Relaxed point defects in BaLa5Sb6 (C2/m)

Each is one defect in a periodic cell, named by the atoms that it adds and removes. Nearby atoms may have rearranged, and its site needn't be the most stable one. Unless it was free, the lattice is the bulk crystal's, which may come from another functional.

One Ba vacancy (Ba3La20Sb24), relaxed in r2SCAN:
47
Lattice="-9.4876 -7.0477 -7.6557 -16.2689 -14.0954 0.0058 9.4876 21.143 7.6557" pbc="T T T"
Sb -12.264 -7.048 -5.752
Sb -20.278 -16.544 -5.671
Sb -8.09 -4.651 -5.718
La -10.828 -4.767 -3.861
La -18.951 -14.095 -3.8
La -14.929 -11.814 -3.789
La -18.966 -9.364 -3.809
La -14.881 -7.048 -3.836
La -6.791 -2.316 -3.841
Sb -13.608 -9.493 -1.967
Sb -17.484 -7.048 -1.961
Sb -13.608 -4.602 -1.967
Sb -9.557 -2.446 -1.977
Sb -5.332 0 -1.987
Sb -9.557 2.446 -1.977
Sb -5.479 4.599 -1.979
Sb -17.666 -11.699 -1.932
Sb -9.39 -7.048 -1.949
Ba -12.211 -7.048 0.013
La -8.134 -4.684 0.003
La -12.225 -2.352 0
La -4.043 -2.352 0.006
Ba -8.134 0 0.003
La -12.225 2.352 0
La -4.043 2.352 0.006
La 0 4.64 0
La -8.134 4.684 0.003
Ba -4.058 7.048 -0.007
La 0 9.456 0
Sb 1.397 11.699 1.938
Sb -10.79 -4.599 1.985
Sb -6.711 -2.446 1.983
Sb -10.937 0 1.993
Sb -6.711 2.446 1.983
Sb -2.661 4.602 1.973
Sb -6.879 7.048 1.955
Sb 1.215 7.048 1.967
Sb -2.661 9.493 1.973
La -9.478 2.316 3.847
La -1.388 7.048 3.842
La 2.697 9.364 3.815
La -1.34 11.814 3.795
La 2.682 14.095 3.806
La -5.441 4.767 3.867
Sb -8.179 4.651 5.723
Sb 4.009 16.544 5.676
Sb -4.004 7.048 5.758

One La vacancy (Ba4La19Sb24), relaxed in r2SCAN:
47
Lattice="-9.4876 -7.0477 -7.6557 -16.2689 -14.0954 0.0058 9.4876 21.143 7.6557" pbc="T T T"
Sb -12.256 -6.973 -5.758
Sb -20.291 -16.519 -5.65
Sb -8.102 -4.614 -5.727
La -14.845 -11.725 -3.913
La -14.893 -7.014 -3.87
La -18.996 -14.084 -3.841
La -18.975 -9.353 -3.818
La -10.795 -4.892 -3.764
La -6.756 -2.395 -3.826
Sb -13.581 -9.472 -1.972
Sb -13.604 -4.598 -1.975
Sb -5.379 -0.032 -2.024
Sb -17.657 -11.639 -1.933
Sb -17.491 -7.07 -1.929
Sb -9.423 -7.042 -1.902
Sb -9.508 -2.564 -1.927
Sb -9.506 2.591 -1.902
Sb -5.434 4.624 -1.909
La -4.16 2.19 -0.176
La -16.111 -9.437 -0.129
La -12.208 -2.401 0.047
La -4.104 -2.347 -0.019
Ba -8.189 0.046 -0.033
La -12.101 2.393 -0.006
La -8.108 4.718 0.046
La -0.079 9.434 0.021
Ba -12.293 -7.044 0.086
La -8.109 -4.753 0.069
Ba -3.99 7.039 0.082
Sb -6.761 -2.404 1.937
Sb -2.694 9.611 1.897
Sb 1.422 11.663 1.945
Sb -10.825 -4.618 1.995
Sb -10.972 0 1.961
Sb -6.65 2.469 1.969
Sb -6.83 7.044 2.019
Sb 0.772 7.015 2.267
Sb -1.483 5.734 3.653
La -9.506 2.283 3.84
La -1.339 11.793 3.81
La 2.629 9.411 3.89
La 2.713 14.082 3.861
La -5.586 4.723 3.953
Sb -3.497 7.043 5.333
Sb -8.212 4.63 5.686
Sb 4.025 16.477 5.727
Ba -6.695 7.052 7.591

One Sb vacancy (Ba4La20Sb23), relaxed in r2SCAN:
47
Lattice="-9.4876 -7.0477 -7.6557 -16.2689 -14.0954 0.0058 9.4876 21.143 7.6557" pbc="T T T"
Sb -20.343 -16.541 -5.708
Sb -12.28 -7.05 -5.664
La -18.967 -9.368 -3.86
La -14.943 -7.054 -3.851
La -18.965 -14.077 -3.822
La -14.911 -11.788 -3.816
La -6.692 -2.166 -3.718
La -11.102 -4.76 -3.649
Sb -17.568 -6.99 -2
Sb -9.378 -7.028 -2.016
Sb -9.524 -2.474 -2.029
Sb -9.469 2.428 -2.018
Sb -17.665 -11.639 -1.935
Sb -13.634 -9.515 -1.911
Sb -13.696 -4.603 -1.919
Sb -5.301 0.01 -1.935
Sb -5.436 4.536 -1.92
La -16.387 -9.219 -0.168
La -11.976 2.359 -0.177
Ba -12.207 -7.054 -0.001
La -8.133 -4.69 -0.026
La -4.058 -2.382 0.017
La -12.205 -2.343 0.021
Ba -8.135 -0.015 0.01
La -4.037 2.343 0.047
La -8.126 4.683 0.026
Ba -4.076 7.051 0.021
La -0.04 9.441 0.029
Sb -11.015 0.04 1.948
Sb 1.258 6.99 1.941
Sb -10.778 -4.61 1.952
Sb -6.722 -2.448 1.964
Sb -6.732 2.441 1.974
Sb -2.595 4.568 1.974
Sb -6.892 7.043 1.958
Sb -2.669 9.481 1.987
Sb 1.421 11.683 1.987
La -9.527 2.347 3.811
La -5.456 4.757 3.833
La -1.347 7.01 3.803
La 2.75 9.335 3.795
La -1.341 11.792 3.817
La 2.828 13.866 4.001
Sb 3.976 16.522 5.625
Sb -8.188 4.632 5.704
Sb -3.957 7.069 5.723
Ba 9.482 21.134 7.65
